Relaxed surfaces of Si2As5Cd6Cl5 (C2)

Miller indices refer to the conventional cell with roughly a = 12.7 Å, b = 6.0 Å, c = 12.2 Å, beta = 83.4°. A slab's termination, or an adsorbate's site, needn't be the most stable one. Unless it was free, the lattice is the bulk crystal's, which may come from another functional.

A (001) slab (10 As, 12 Cd, 10 Cl and 4 Si atoms), relaxed in r2SCAN:
36
Lattice="6.0105 0 0 0 12.6811 0 0 0 26.481" pbc="T T F"
Cl 3.344 10.046 6.9
Cl 3.637 1.075 7.92
Cl 0.36 7.058 7.997
Cd 4.81 8.964 8.386
Cd 2.116 2.513 9.149
Cl 3.276 4.777 9.212
Cl 0.338 11.031 9.232
Cd 4.684 0.105 10.053
Cd 1.671 6.803 10.118
As 3.435 8.591 10.639
As 0.206 2.116 10.746
Cd 4.622 4.113 11.445
Cd 1.609 10.303 11.435
As 0.025 6.218 12.103
As 2.981 12.508 12.077
Si 4.47 7.965 12.611
Si 1.469 1.618 12.652
As 2.73 3.573 13.217
As 5.735 9.897 13.264
Si 4.474 11.851 13.829
Si 1.465 5.504 13.87
As 5.987 0.961 14.404
As 3.03 7.251 14.378
Cd 4.614 3.166 15.046
Cd 1.617 9.357 15.036
As 3.212 11.353 15.735
As 0.43 4.879 15.842
Cd 1.679 0.684 16.428
Cd 4.677 6.667 16.363
Cl 3.343 2.439 17.249
Cl 0.27 8.693 17.269
Cd 5.121 10.956 17.332
Cd 1.805 4.505 18.095
Cl 3.365 6.411 18.484
Cl 0.631 12.395 18.561
Cl 0.339 3.423 19.581

A (001) slab (5 As, 6 Cd, 5 Cl and 2 Si atoms), relaxed in r2SCAN with the first 7 atoms held:
18
Lattice="6.0105 0 0 -3.0053 6.3405 0 0 0 25.6769" pbc="T T F"
As 0.364 2.166 10.684
Cd -1.393 3.982 11.391
As -0.025 6.143 12.128
Si 1.507 1.636 12.628
As 2.775 3.564 13.241
Si 1.507 5.493 13.853
As -0.025 0.986 14.353
Cl 0.022 3.521 7.098
Cl 3.319 0.763 8.048
Cd 1.759 2.636 8.398
Cl 3.198 4.692 9.351
Cd 4.654 0.332 10.089
Cd -1.394 3.104 15.024
As 0.283 5 15.799
Cd 1.684 0.635 16.304
Cl 3.322 2.422 17.393
Cd 2.198 4.729 17.397
Cl -2.312 6.208 18.617

A (20-1) slab (10 As, 12 Cd, 10 Cl and 4 Si atoms), relaxed in r2SCAN with the first 15 atoms held:
36
Lattice="6.0105 0 0 -3.0053 14.3585 0 0 0 25.5599" pbc="T T F"
Cl 0.226 10.805 10.743
Cd 4.688 2.633 10.941
Cl 3.833 0.186 11.235
Cd 1.612 8.61 11.241
As -0.23 6.826 11.884
Cd 1.612 5.042 12.528
Cl -2.177 13.465 12.534
Cd -1.322 11.019 12.828
Cl 0.226 2.846 13.026
As 2.98 9.151 13.459
Si -1.499 7.348 13.84
Cd 1.695 13.712 13.873
As 3.369 5.424 14.439
Cl 3.336 1.353 14.556
As 0.364 11.64 14.674
Cl 0.441 9.765 6.863
Cd 1.279 7.592 7.876
As -0.287 5.575 8.065
Cd -1.243 10.331 8.641
Cl -2.096 12.638 8.573
As 0.267 2.009 8.88
Si 1.141 4.046 9.124
As 3.307 8.286 9.248
Si 4.484 6.397 9.937
Cd 1.496 0.201 10.232
As 3.023 4.544 10.358
Cd 4.737 3.336 15.15
Si 1.542 9.739 15.333
As 0.037 7.855 15.615
Cl -2.706 14.146 15.911
Cd -1.778 11.813 16.219
Cd 1.619 5.868 16.353
Cl 0.482 3.646 16.854
Cd 4.061 8.301 17.285
As 2.467 10.288 17.398
Cl 3.116 6.206 18.375
